Relaxed structures from a DFT study of an adatom of Au on free-standing monolayer 1T-ZrSe2

They can include metastable forms and reference structures, such as a clean host or a free molecule. Learned potentials proposed many of the starting structures, and made any amorphous part.

A slab (AuSe72Zr36, net moment 1 μB), relaxed in r2SCAN+rVV10:
109
Lattice="22.7573 0 0 -11.3786 19.7084 0 0 0 19" pbc="T T F"
Se -1.899 14.236 7.35
Se 1.888 1.09 7.434
Se 5.698 1.112 7.41
Se 9.484 1.111 7.389
Se 13.275 1.111 7.39
Se 17.061 1.112 7.412
Se 20.871 1.09 7.436
Se 0.002 4.354 7.406
Se 3.812 4.379 7.41
Se 7.583 4.379 7.412
Se 11.38 4.388 7.412
Se 15.177 4.379 7.413
Se 18.948 4.379 7.41
Se -1.899 7.654 7.373
Se 1.902 7.654 7.374
Se 5.704 7.659 7.393
Se 9.489 7.662 7.414
Se 13.271 7.662 7.413
Se 17.056 7.658 7.392
Se -3.802 10.943 7.361
Se 0.002 10.944 7.351
Se 3.805 10.943 7.363
Se 7.599 10.94 7.395
Se 15.16 10.94 7.393
Se 11.38 10.954 7.416
Se -5.7 14.236 7.373
Se 1.902 14.236 7.351
Se 5.703 14.237 7.376
Se 9.493 14.217 7.414
Se 13.266 14.217 7.411
Se -7.608 17.534 7.407
Se -3.799 17.527 7.372
Se 0.002 17.531 7.359
Se 3.803 17.528 7.374
Se 7.612 17.534 7.411
Se 11.379 17.528 7.437
Zr 0.005 0.002 8.896
Zr 11.381 0.004 8.946
Zr 0.001 6.58 8.944
Zr -5.69 9.853 8.948
Zr -1.895 9.858 8.92
Zr 1.898 9.859 8.92
Zr -3.787 13.136 8.918
Zr 0.001 13.14 8.91
Zr 3.79 13.136 8.92
Zr -5.677 16.417 8.943
Zr -1.89 16.423 8.917
Zr 1.894 16.423 8.918
Zr 5.681 16.419 8.948
Zr 3.85 0.012 8.973
Zr 7.608 -0.001 8.952
Zr 15.154 -0.001 8.954
Zr 18.913 0.013 8.975
Zr 1.935 3.326 8.972
Zr 5.707 3.295 9.005
Zr 9.488 3.289 8.975
Zr 13.271 3.289 8.975
Zr 17.052 3.295 9.006
Zr 20.825 3.324 8.971
Zr -3.8 6.587 8.954
Zr 3.802 6.588 8.954
Zr 7.592 6.572 8.978
Zr 11.38 6.57 8.985
Zr 15.167 6.572 8.977
Zr 9.483 9.848 8.979
Zr 13.276 9.847 8.978
Zr 5.693 9.854 8.95
Zr -7.573 13.123 8.954
Zr 7.575 13.124 8.958
Zr 11.38 13.118 9.01
Zr 9.468 16.371 8.974
Zr 13.292 16.371 8.97
Se 7.598 2.177 10.541
Se 11.38 2.178 10.536
Se 15.162 2.178 10.542
Se -1.9 5.507 10.525
Se 1.902 5.507 10.526
Se 5.685 5.489 10.543
Se 9.482 5.473 10.546
Se 13.278 5.473 10.546
Se 17.075 5.49 10.543
Se -3.78 8.774 10.509
Se 0.001 8.772 10.497
Se 3.782 8.774 10.51
Se 7.576 8.765 10.539
Se 11.38 8.76 10.548
Se 15.184 8.765 10.538
Se -5.668 12.046 10.509
Se -1.889 12.048 10.482
Se 1.891 12.048 10.483
Se 5.67 12.046 10.511
Se 9.468 12.041 10.546
Se 13.293 12.041 10.544
Se -7.558 15.308 10.524
Se -3.78 15.323 10.495
Se 0.001 15.322 10.481
Se 3.782 15.323 10.498
Se 7.56 15.307 10.528
Se -5.656 18.602 10.525
Se -1.888 18.596 10.507
Se 1.889 18.597 10.508
Se 5.657 18.602 10.527
Se 3.791 2.189 10.557
Se 18.971 2.189 10.558
Se 0.002 2.351 10.602
Se 11.381 15.336 10.558
Se -9.336 18.531 10.606
Se 9.333 18.528 10.613
Au 11.373 19.697 11.65

A slab (AuSe72Zr36, charge +1), relaxed in HSE06:
109
Lattice="22.7534 0 0 -11.3767 19.705 0 0 0 19" pbc="T T F"
Se 9.488 14.181 7.539
Se 11.369 17.393 7.525
Se 9.465 1.101 7.644
Se 11.38 4.353 7.647
Se 1.876 7.642 7.638
Se 5.694 7.646 7.604
Se 9.479 7.624 7.604
Se 13.285 7.622 7.613
Se 17.071 7.639 7.643
Se -3.788 10.939 7.578
Se 3.791 10.946 7.553
Se 7.595 10.93 7.55
Se 11.383 10.907 7.563
Se 15.17 10.926 7.568
Se -0.012 10.956 7.568
Se -5.685 14.238 7.567
Se 13.276 14.202 7.56
Se -1.901 14.258 7.563
Se 1.891 14.266 7.555
Se 5.693 14.251 7.563
Se -7.593 17.543 7.633
Se -3.799 17.549 7.602
Se 0 17.545 7.601
Se 3.802 17.565 7.622
Se 5.638 1.115 7.693
Se 13.29 1.103 7.665
Se 7.55 4.35 7.667
Se 15.204 4.352 7.695
Se -1.889 7.637 7.661
Se 7.607 17.588 7.684
Se 17.113 1.115 7.755
Se 1.822 1.175 7.836
Se 3.746 4.373 7.753
Se 20.89 1.21 7.936
Se -0.056 4.3 7.911
Se 19.067 4.326 7.876
Zr 11.409 19.411 9.033
Zr 5.679 9.842 9.121
Zr 9.487 9.825 9.138
Zr 13.279 9.823 9.14
Zr 1.894 9.89 9.123
Zr -7.544 13.074 9.115
Zr -3.784 13.148 9.122
Zr -0.003 13.148 9.113
Zr 7.545 13.065 9.118
Zr 11.401 13.065 9.14
Zr 3.778 13.155 9.091
Zr 9.436 16.237 9.107
Zr -5.672 16.421 9.138
Zr 5.671 16.427 9.148
Zr 7.585 -0.002 9.203
Zr 11.377 0.003 9.198
Zr 9.487 3.282 9.212
Zr 13.273 3.279 9.239
Zr 3.811 6.615 9.214
Zr 7.595 6.568 9.195
Zr 11.377 6.553 9.186
Zr 15.164 6.576 9.22
Zr -5.665 9.828 9.153
Zr -1.907 9.879 9.16
Zr 13.342 16.292 9.167
Zr -1.891 16.426 9.151
Zr 1.89 16.432 9.153
Zr 15.167 0.01 9.254
Zr 18.947 0.025 9.344
Zr 5.714 3.287 9.292
Zr 17.056 3.324 9.316
Zr -3.789 6.562 9.254
Zr -0.001 6.645 9.259
Zr -7.582 19.695 9.272
Zr 1.952 3.393 9.415
Zr -1.831 3.328 9.685
Se 3.801 8.836 10.721
Se 7.578 8.78 10.71
Se 11.376 8.766 10.716
Se 15.169 8.783 10.734
Se 9.471 12.022 10.683
Se 13.289 12.023 10.696
Se -5.683 12.062 10.698
Se -1.889 12.077 10.697
Se 1.898 12.073 10.678
Se 5.676 12.053 10.681
Se -7.566 15.291 10.717
Se -3.79 15.319 10.702
Se -0.001 15.325 10.701
Se 3.788 15.309 10.698
Se 7.583 15.278 10.697
Se 11.374 15.256 10.684
Se -9.53 18.52 10.739
Se -1.905 18.595 10.745
Se 7.599 2.173 10.801
Se 11.363 2.179 10.779
Se 15.134 2.184 10.831
Se 5.702 5.513 10.787
Se 9.482 5.481 10.76
Se 13.259 5.487 10.773
Se 17.042 5.522 10.834
Se -3.8 8.843 10.755
Se 0.013 8.85 10.752
Se -5.685 18.567 10.77
Se 1.875 18.587 10.762
Se 5.652 18.551 10.81
Se 3.821 2.154 10.871
Se 1.953 5.648 10.86
Se -1.927 5.705 10.932
Se 9.422 18.384 10.872
Se 18.861 2.17 10.989
Au 21.859 0.823 11.434
Se 0.14 2.97 11.475

A slab (AuSe72Zr36, charge +1), relaxed in HSE06:
109
Lattice="22.7534 0 0 -11.3767 19.705 0 0 0 19" pbc="T T F"
Se 7.574 4.368 7.535
Se 11.385 4.369 7.535
Se 5.674 7.661 7.535
Se 9.48 7.664 7.518
Se 13.286 7.661 7.535
Se 7.58 10.961 7.534
Se 11.381 10.962 7.535
Se 5.661 1.078 7.596
Se 9.48 1.077 7.556
Se 13.298 1.078 7.596
Se 3.788 4.377 7.564
Se 15.172 4.378 7.563
Se -1.896 7.64 7.64
Se 1.868 7.649 7.595
Se 17.093 7.649 7.595
Se -3.781 10.946 7.582
Se -0.013 10.946 7.582
Se 3.776 10.956 7.555
Se 15.184 10.957 7.556
Se -5.685 14.244 7.582
Se -1.897 14.232 7.577
Se 1.891 14.244 7.581
Se 9.48 14.236 7.562
Se 5.686 14.263 7.594
Se 13.274 14.264 7.596
Se -7.606 17.529 7.641
Se -3.801 17.507 7.583
Se 0.007 17.507 7.582
Se 3.813 17.528 7.64
Se 1.826 1.051 7.722
Se 17.133 1.05 7.719
Se -0.073 4.342 7.721
Se 19.035 4.342 7.72
Se 7.58 17.598 7.719
Se 11.381 17.599 7.721
Se 20.857 1.096 7.905
Zr 1.971 3.329 9.112
Zr 5.724 3.281 9.141
Zr 9.48 3.287 9.091
Zr 13.237 3.281 9.14
Zr 16.99 3.327 9.11
Zr 3.806 6.602 9.14
Zr 7.59 6.572 9.087
Zr 11.37 6.572 9.087
Zr 15.154 6.601 9.14
Zr 9.48 9.846 9.086
Zr -5.684 9.865 9.128
Zr 1.891 9.866 9.127
Zr 5.69 9.851 9.089
Zr 13.27 9.851 9.091
Zr -7.571 13.134 9.128
Zr -3.787 13.14 9.144
Zr -0.006 13.14 9.143
Zr 3.779 13.135 9.127
Zr 7.562 13.108 9.139
Zr 11.398 13.108 9.14
Zr 9.479 16.334 9.11
Zr -1.897 16.415 9.144
Zr -3.783 19.696 9.129
Zr -0.009 19.696 9.129
Zr 3.819 0.004 9.215
Zr 15.142 0.003 9.213
Zr 0.015 6.591 9.213
Zr 18.945 6.59 9.214
Zr -1.897 9.856 9.161
Zr -5.687 16.42 9.161
Zr 1.893 16.42 9.161
Zr 5.676 16.397 9.213
Zr 13.283 16.396 9.214
Zr -1.897 3.331 9.408
Zr -11.337 19.682 9.408
Zr 7.544 19.682 9.406
Se 9.48 5.478 10.649
Se 7.587 8.757 10.648
Se 11.372 8.757 10.649
Se 3.831 2.225 10.723
Se 7.605 2.196 10.684
Se 11.356 2.196 10.683
Se 15.13 2.225 10.721
Se 1.946 5.491 10.722
Se 5.711 5.488 10.672
Se 13.249 5.488 10.672
Se 17.014 5.49 10.721
Se -3.806 8.789 10.734
Se 0.013 8.789 10.734
Se 3.807 8.774 10.683
Se 15.153 8.774 10.683
Se -5.691 12.042 10.7
Se 1.898 12.041 10.699
Se 5.683 12.022 10.682
Se 9.48 12.016 10.671
Se 13.277 12.022 10.683
Se -1.896 12.051 10.712
Se -7.565 15.3 10.735
Se -3.785 15.322 10.712
Se -0.008 15.322 10.712
Se 3.772 15.299 10.734
Se 7.595 15.275 10.72
Se 11.365 15.275 10.721
Se -5.656 18.607 10.735
Se -1.897 18.613 10.7
Se 1.862 18.607 10.734
Se -1.897 5.55 10.846
Se -9.417 18.573 10.846
Se 5.622 18.572 10.845
Se 0.217 2.319 10.959
Se 18.742 2.315 10.956
Se 9.477 18.358 10.957
Au 20.86 1.094 11.482

A slab (AuSe72Zr36, net moment 1 μB), relaxed in HSE06:
109
Lattice="22.7534 0 0 -11.3767 19.705 0 0 0 19" pbc="T T F"
Se 9.481 1.075 7.618
Se 3.771 4.368 7.636
Se 7.574 4.366 7.592
Se 11.388 4.366 7.592
Se 15.191 4.367 7.636
Se 5.672 7.662 7.592
Se 9.481 7.665 7.568
Se 13.291 7.662 7.592
Se -3.782 10.945 7.646
Se -0.009 10.945 7.646
Se 3.776 10.959 7.618
Se 7.578 10.965 7.594
Se 11.383 10.966 7.593
Se 15.187 10.959 7.618
Se -5.686 14.243 7.647
Se -1.896 14.233 7.641
Se 1.895 14.243 7.648
Se 9.481 14.258 7.639
Se -3.8 17.51 7.647
Se 0.009 17.51 7.648
Se 5.657 1.074 7.657
Se 13.305 1.073 7.658
Se -1.896 7.639 7.708
Se 1.862 7.648 7.656
Se 17.1 7.648 7.656
Se 5.686 14.27 7.659
Se 13.276 14.271 7.659
Se -7.607 17.529 7.711
Se 3.815 17.529 7.711
Se 1.83 1.053 7.793
Se 17.131 1.054 7.793
Se -0.069 4.344 7.791
Se 19.031 4.344 7.792
Se 7.582 17.594 7.795
Se 11.38 17.595 7.795
Se 20.858 1.095 7.953
Zr 9.482 3.289 9.148
Zr 7.586 6.57 9.134
Zr 11.376 6.57 9.134
Zr 5.692 9.851 9.149
Zr 9.481 9.852 9.136
Zr 13.271 9.85 9.148
Zr 7.59 0.002 9.197
Zr 11.374 0.002 9.198
Zr 1.938 3.31 9.223
Zr 5.705 3.285 9.196
Zr 13.26 3.285 9.195
Zr 17.027 3.307 9.224
Zr 3.8 6.583 9.195
Zr 15.163 6.581 9.195
Zr -5.691 9.856 9.197
Zr -1.896 9.856 9.222
Zr 1.9 9.857 9.196
Zr -7.582 13.133 9.198
Zr -3.79 13.138 9.205
Zr -0.001 13.138 9.205
Zr 3.791 13.134 9.198
Zr 7.576 13.124 9.198
Zr 11.386 13.123 9.198
Zr -5.686 16.421 9.223
Zr -1.895 16.421 9.205
Zr 1.894 16.421 9.224
Zr 9.48 16.372 9.226
Zr 3.814 0.003 9.289
Zr 15.15 0.003 9.29
Zr -3.804 6.586 9.288
Zr 0.012 6.587 9.287
Zr -9.472 16.403 9.29
Zr 5.68 16.404 9.291
Zr -1.894 3.33 9.472
Zr -11.337 19.684 9.475
Zr 7.549 19.684 9.475
Se 7.606 2.2 10.743
Se 11.356 2.201 10.743
Se 5.713 5.489 10.734
Se 9.481 5.482 10.7
Se 13.249 5.489 10.734
Se 3.811 8.772 10.743
Se 7.591 8.755 10.701
Se 11.371 8.754 10.7
Se 15.151 8.772 10.742
Se 5.686 12.02 10.744
Se 9.481 12.014 10.736
Se 13.276 12.019 10.744
Se 3.845 2.216 10.799
Se 15.117 2.215 10.8
Se 1.944 5.508 10.798
Se 17.018 5.508 10.799
Se -3.803 8.795 10.8
Se 0.012 8.795 10.8
Se -5.69 12.041 10.763
Se 1.898 12.041 10.764
Se -1.896 12.053 10.773
Se -7.558 15.299 10.802
Se -3.783 15.322 10.774
Se -0.009 15.322 10.774
Se 3.767 15.299 10.802
Se 7.58 15.269 10.802
Se 11.382 15.269 10.801
Se -5.651 18.603 10.801
Se -1.896 18.614 10.764
Se 1.859 18.603 10.802
Se -1.895 5.55 10.926
Se -9.415 18.574 10.929
Se 5.622 18.573 10.929
Se 0.248 2.336 11.063
Se 18.715 2.332 11.063
Se 9.478 18.328 11.065
Au 20.861 1.097 11.432

A slab (AuSe72Zr36, net moment 1 μB), relaxed in HSE06:
109
Lattice="22.7534 0 0 -11.3767 19.705 0 0 0 19" pbc="T T F"
Se 7.592 10.929 7.549
Se 9.488 14.181 7.543
Se 11.369 17.398 7.517
Se 1.878 7.643 7.648
Se 5.695 7.644 7.614
Se 9.48 7.624 7.609
Se 13.287 7.62 7.621
Se -3.787 10.942 7.589
Se 3.791 10.949 7.566
Se 11.383 10.907 7.566
Se 15.171 10.927 7.57
Se -0.01 10.957 7.579
Se -5.682 14.238 7.576
Se 13.278 14.203 7.561
Se -1.899 14.259 7.576
Se 1.891 14.265 7.571
Se 5.69 14.25 7.569
Se -7.588 17.545 7.639
Se 0.001 17.547 7.617
Se -3.798 17.55 7.61
Se 3.801 17.564 7.629
Se 5.642 1.115 7.7
Se 9.467 1.099 7.657
Se 13.29 1.102 7.677
Se 7.553 4.352 7.675
Se 11.381 4.352 7.652
Se 15.204 4.353 7.705
Se -1.89 7.638 7.673
Se 17.072 7.639 7.653
Se 7.602 17.591 7.69
Se 17.115 1.113 7.766
Se 1.829 1.173 7.844
Se 3.743 4.372 7.753
Se 20.889 1.204 7.941
Se -0.046 4.306 7.919
Se 19.065 4.329 7.873
Zr 11.414 19.411 9.037
Zr 5.683 9.845 9.133
Zr 9.483 9.827 9.143
Zr 13.276 9.825 9.146
Zr 1.897 9.885 9.14
Zr -7.548 13.078 9.122
Zr -3.785 13.148 9.134
Zr -0.001 13.15 9.13
Zr 7.547 13.07 9.124
Zr 11.396 13.067 9.14
Zr 3.781 13.152 9.109
Zr 9.437 16.243 9.11
Zr -5.675 16.422 9.148
Zr 7.581 0.001 9.218
Zr 11.375 0.001 9.213
Zr 9.483 3.282 9.222
Zr 13.271 3.278 9.25
Zr 3.814 6.614 9.227
Zr 7.591 6.567 9.201
Zr 11.375 6.556 9.194
Zr 15.163 6.574 9.229
Zr -5.667 9.829 9.161
Zr -1.904 9.88 9.172
Zr 13.337 16.294 9.168
Zr -1.892 16.427 9.165
Zr 1.893 16.432 9.168
Zr 5.674 16.421 9.158
Zr 15.169 0.009 9.266
Zr 5.708 3.289 9.297
Zr 17.058 3.322 9.326
Zr -3.788 6.563 9.266
Zr 0 6.641 9.27
Zr -7.586 19.695 9.278
Zr 18.949 0.021 9.358
Zr 1.954 3.395 9.437
Zr -1.833 3.33 9.68
Se 3.803 8.833 10.741
Se 7.579 8.78 10.718
Se 11.374 8.767 10.728
Se 15.167 8.783 10.741
Se 9.473 12.024 10.69
Se 13.285 12.023 10.7
Se -5.686 12.062 10.708
Se -1.892 12.075 10.711
Se 1.9 12.072 10.696
Se 5.677 12.052 10.691
Se -7.573 15.292 10.729
Se -3.792 15.318 10.714
Se -0.001 15.325 10.721
Se 3.79 15.309 10.711
Se 7.586 15.277 10.713
Se 11.372 15.253 10.686
Se -9.531 18.519 10.749
Se 7.596 2.175 10.817
Se 11.363 2.18 10.791
Se 15.135 2.183 10.847
Se 5.705 5.513 10.802
Se 9.481 5.481 10.769
Se 13.26 5.488 10.784
Se 17.041 5.519 10.845
Se -3.802 8.842 10.77
Se 0.012 8.848 10.765
Se 5.655 18.549 10.824
Se -5.69 18.565 10.782
Se -1.904 18.595 10.762
Se 1.876 18.586 10.776
Se 3.824 2.153 10.883
Se 1.951 5.647 10.875
Se -1.926 5.701 10.942
Se 9.417 18.371 10.882
Se 18.863 2.17 10.996
Au 21.843 0.817 11.427
Se 0.133 2.961 11.483

A slab (AuSe72Zr36, charge -1), relaxed in r2SCAN+rVV10:
109
Lattice="22.7573 0 0 -11.3786 19.7084 0 0 0 19" pbc="T T F"
Se 9.484 7.664 7.649
Se 5.656 1.069 7.745
Se 9.484 1.072 7.708
Se 13.31 1.069 7.749
Se 3.76 4.36 7.737
Se 7.576 4.362 7.678
Se 11.392 4.362 7.681
Se 15.206 4.36 7.742
Se 1.858 7.647 7.746
Se 17.107 7.647 7.75
Se 5.67 7.663 7.678
Se 13.297 7.662 7.682
Se -3.785 10.943 7.74
Se -0.008 10.944 7.739
Se 3.774 10.96 7.708
Se 7.578 10.967 7.68
Se 11.389 10.967 7.681
Se 15.192 10.959 7.711
Se -5.689 14.242 7.739
Se -1.896 14.233 7.731
Se 1.897 14.243 7.739
Se 5.685 14.275 7.748
Se 9.483 14.272 7.741
Se 13.281 14.274 7.748
Se -3.8 17.513 7.738
Se 0.009 17.514 7.739
Se -1.897 7.637 7.805
Se -7.609 17.531 7.803
Se 3.817 17.532 7.806
Se 1.835 1.061 7.889
Se 17.129 1.062 7.893
Se -0.059 4.343 7.889
Se 19.023 4.343 7.892
Se 7.589 17.587 7.892
Se 11.377 17.587 7.891
Se 20.861 1.094 7.996
Zr 9.483 3.288 9.238
Zr 7.583 6.567 9.215
Zr 11.382 6.567 9.217
Zr 5.694 9.851 9.237
Zr 9.483 9.857 9.217
Zr 13.273 9.851 9.24
Zr 7.586 0.009 9.294
Zr 11.38 0.01 9.297
Zr 5.686 3.286 9.281
Zr 13.281 3.287 9.286
Zr 3.793 6.564 9.281
Zr 15.172 6.563 9.286
Zr 1.906 9.849 9.295
Zr 17.06 9.848 9.299
Zr -1.896 9.853 9.317
Zr -3.794 13.137 9.296
Zr 0.004 13.137 9.296
Zr 3.803 13.135 9.296
Zr 7.59 13.141 9.284
Zr 11.376 13.14 9.285
Zr 15.164 13.134 9.297
Zr -5.688 16.423 9.315
Zr -1.895 16.426 9.296
Zr 1.898 16.424 9.318
Zr 3.803 0.002 9.388
Zr 15.163 0.003 9.393
Zr 1.904 3.289 9.368
Zr 17.064 3.286 9.373
Zr 0.007 6.577 9.389
Zr 18.956 6.575 9.393
Zr 5.688 16.415 9.391
Zr 9.483 16.414 9.371
Zr 13.279 16.413 9.389
Zr -1.894 3.316 9.562
Zr -11.349 19.692 9.562
Zr 7.561 19.692 9.563
Se 7.608 2.202 10.836
Se 11.356 2.202 10.839
Se 5.717 5.489 10.828
Se 9.482 5.485 10.788
Se 13.249 5.489 10.833
Se 3.816 8.771 10.836
Se 7.595 8.753 10.788
Se 11.369 8.753 10.79
Se 15.15 8.772 10.84
Se 5.69 12.017 10.838
Se 9.483 12.012 10.831
Se 13.276 12.018 10.839
Se 3.864 2.201 10.908
Se 15.102 2.201 10.914
Se 1.944 5.529 10.909
Se 17.023 5.529 10.914
Se -3.801 8.8 10.901
Se 0.01 8.799 10.899
Se -5.689 12.043 10.862
Se 1.898 12.042 10.86
Se -1.895 12.056 10.869
Se -7.554 15.301 10.899
Se -3.782 15.322 10.868
Se -0.01 15.322 10.869
Se 3.763 15.3 10.9
Se 7.562 15.261 10.912
Se 11.405 15.261 10.911
Se -5.649 18.601 10.897
Se -1.897 18.614 10.86
Se 1.857 18.601 10.901
Se -1.894 5.545 11.035
Se -9.418 18.578 11.033
Se 5.628 18.577 11.036
Se 0.29 2.356 11.213
Se 18.679 2.355 11.217
Se 9.483 18.281 11.216
Au 20.863 1.094 11.351

A slab (AuSe72Zr36, charge -1, net moment 2 μB), relaxed in r2SCAN+rVV10:
109
Lattice="22.7573 0 0 -11.3786 19.7084 0 0 0 19" pbc="T T F"
Se -0.001 10.944 7.348
Se -1.901 14.235 7.346
Se 1.902 14.236 7.348
Se 1.886 1.089 7.419
Se 5.693 1.11 7.397
Se 9.484 1.109 7.372
Se 13.277 1.109 7.384
Se 17.064 1.108 7.41
Se 20.865 1.089 7.444
Se -0.004 4.353 7.407
Se 3.806 4.378 7.398
Se 7.583 4.381 7.397
Se 11.382 4.387 7.398
Se 15.179 4.378 7.407
Se 18.952 4.374 7.41
Se -1.901 7.653 7.366
Se 1.898 7.656 7.368
Se 5.7 7.662 7.377
Se 9.488 7.667 7.401
Se 13.272 7.665 7.399
Se 17.057 7.659 7.385
Se -3.804 10.943 7.358
Se 3.803 10.946 7.362
Se 7.598 10.945 7.392
Se 15.159 10.943 7.387
Se 11.379 10.959 7.413
Se -5.704 14.237 7.366
Se 5.702 14.24 7.381
Se 9.49 14.224 7.417
Se 13.261 14.226 7.416
Se -7.616 17.531 7.411
Se -3.802 17.524 7.364
Se 0.002 17.529 7.356
Se 3.804 17.526 7.377
Se 7.611 17.533 7.426
Se 11.375 17.523 7.451
Zr 0.011 0.011 8.898
Zr 7.605 0 8.941
Zr 11.379 0.005 8.938
Zr 0.001 6.577 8.941
Zr 3.801 6.587 8.945
Zr -1.897 9.857 8.919
Zr 1.896 9.859 8.918
Zr 5.694 9.854 8.945
Zr 17.066 9.854 8.943
Zr -3.79 13.136 8.918
Zr 0 13.14 8.909
Zr 3.791 13.137 8.924
Zr -5.681 16.421 8.942
Zr -1.893 16.423 8.913
Zr 1.893 16.425 8.92
Zr 3.848 0.014 8.971
Zr 15.156 0.002 8.956
Zr 18.911 0.016 8.99
Zr 1.934 3.325 8.971
Zr 5.704 3.295 8.986
Zr 9.487 3.29 8.96
Zr 13.272 3.29 8.966
Zr 17.055 3.296 9.004
Zr 20.827 3.324 8.984
Zr -3.8 6.586 8.952
Zr 7.592 6.572 8.964
Zr 11.381 6.571 8.971
Zr 15.168 6.573 8.969
Zr 9.485 9.849 8.972
Zr 13.277 9.851 8.972
Zr -7.576 13.127 8.955
Zr 7.579 13.126 8.964
Zr 11.38 13.122 9.012
Zr 5.681 16.42 8.956
Zr 9.467 16.375 8.993
Zr 13.291 16.375 8.989
Se 7.597 2.181 10.527
Se 11.379 2.181 10.525
Se 15.16 2.184 10.541
Se -1.897 5.511 10.53
Se 1.905 5.507 10.528
Se 5.687 5.488 10.53
Se 9.482 5.474 10.537
Se 13.277 5.475 10.537
Se 17.075 5.492 10.546
Se -3.781 8.776 10.508
Se 0.003 8.773 10.494
Se 3.783 8.772 10.505
Se 7.578 8.764 10.531
Se 11.381 8.76 10.541
Se 15.186 8.767 10.532
Se -5.667 12.046 10.509
Se -1.89 12.049 10.485
Se 1.89 12.048 10.484
Se 5.67 12.043 10.517
Se 9.47 12.038 10.549
Se -7.552 15.31 10.532
Se -3.778 15.327 10.492
Se -0.001 15.324 10.481
Se 3.78 15.324 10.502
Se 7.556 15.305 10.542
Se -5.653 18.607 10.526
Se -1.889 18.6 10.499
Se 1.885 18.6 10.511
Se 5.651 18.604 10.538
Se 3.799 2.195 10.551
Se 18.97 2.196 10.568
Se 0.01 2.341 10.605
Se 13.295 12.041 10.551
Se 11.385 15.334 10.573
Se -9.332 18.545 10.615
Se 9.319 18.524 10.641
Au 11.355 19.677 11.654

A slab (AuSe72Zr36, charge -1), relaxed in HSE06:
109
Lattice="22.7534 0 0 -11.3767 19.705 0 0 0 19" pbc="T T F"
Se 9.482 7.664 7.621
Se 5.652 1.069 7.723
Se 9.482 1.072 7.68
Se 13.312 1.068 7.722
Se 3.754 4.357 7.716
Se 7.572 4.362 7.652
Se 11.391 4.362 7.651
Se 15.21 4.357 7.714
Se 1.856 7.644 7.723
Se 17.109 7.645 7.722
Se 5.667 7.661 7.652
Se 13.297 7.662 7.651
Se -3.781 10.943 7.712
Se -0.008 10.943 7.712
Se 3.774 10.96 7.68
Se 7.577 10.969 7.652
Se 11.387 10.969 7.652
Se 15.191 10.96 7.68
Se -5.687 14.243 7.712
Se -1.895 14.232 7.704
Se 1.897 14.243 7.712
Se 5.686 14.278 7.723
Se 9.482 14.278 7.716
Se 13.278 14.278 7.723
Se -3.8 17.511 7.712
Se 0.011 17.511 7.712
Se -1.894 7.635 7.78
Se -7.608 17.531 7.78
Se 3.819 17.531 7.78
Se 1.829 1.057 7.875
Se 17.136 1.057 7.873
Se -0.066 4.339 7.874
Se 19.031 4.339 7.873
Se 7.588 17.595 7.873
Se 11.377 17.596 7.874
Se 20.859 1.095 7.99
Zr 9.483 3.288 9.206
Zr 7.581 6.566 9.184
Zr 11.382 6.567 9.182
Zr 5.693 9.851 9.206
Zr 9.482 9.859 9.184
Zr 13.272 9.851 9.206
Zr 7.584 0.011 9.265
Zr 11.381 0.012 9.265
Zr 1.891 3.282 9.347
Zr 5.68 3.286 9.253
Zr 13.286 3.287 9.251
Zr 17.075 3.28 9.346
Zr 3.789 6.56 9.254
Zr 15.175 6.559 9.251
Zr 1.905 9.847 9.265
Zr 17.059 9.846 9.265
Zr -1.895 9.851 9.289
Zr -3.793 13.136 9.266
Zr 0.004 13.136 9.265
Zr 3.804 13.135 9.264
Zr 7.592 13.146 9.253
Zr 11.372 13.146 9.254
Zr 15.161 13.134 9.265
Zr -5.689 16.423 9.289
Zr -1.894 16.425 9.266
Zr 1.9 16.423 9.289
Zr 9.482 16.429 9.346
Zr 3.797 0.004 9.366
Zr 15.168 0.004 9.364
Zr 0.005 6.571 9.364
Zr 18.958 6.569 9.364
Zr -9.48 16.417 9.364
Zr 5.691 16.419 9.365
Zr -1.894 3.303 9.561
Zr -11.358 19.697 9.561
Zr 7.571 19.696 9.561
Se 7.609 2.204 10.802
Se 11.356 2.204 10.801
Se 5.717 5.49 10.796
Se 9.482 5.486 10.752
Se 13.248 5.49 10.794
Se 3.816 8.772 10.802
Se 7.596 8.753 10.753
Se 11.368 8.753 10.752
Se 15.148 8.771 10.801
Se -5.689 12.042 10.825
Se 1.9 12.042 10.824
Se 5.69 12.017 10.802
Se 9.482 12.012 10.795
Se 13.274 12.017 10.802
Se -1.894 12.056 10.835
Se -3.779 15.32 10.835
Se -0.01 15.32 10.835
Se -1.895 18.613 10.824
Se 3.866 2.203 10.881
Se 15.098 2.203 10.88
Se 1.944 5.531 10.881
Se 17.02 5.531 10.88
Se -3.801 8.8 10.867
Se 0.012 8.8 10.867
Se -7.552 15.297 10.867
Se 3.763 15.297 10.867
Se 7.561 15.259 10.881
Se 11.404 15.258 10.881
Se -5.645 18.6 10.867
Se 1.856 18.6 10.866
Se -1.895 5.554 11.013
Se -9.41 18.571 11.013
Se 5.62 18.571 11.013
Se 0.296 2.36 11.197
Se 18.669 2.36 11.196
Se 9.482 18.272 11.196
Au 20.86 1.095 11.379
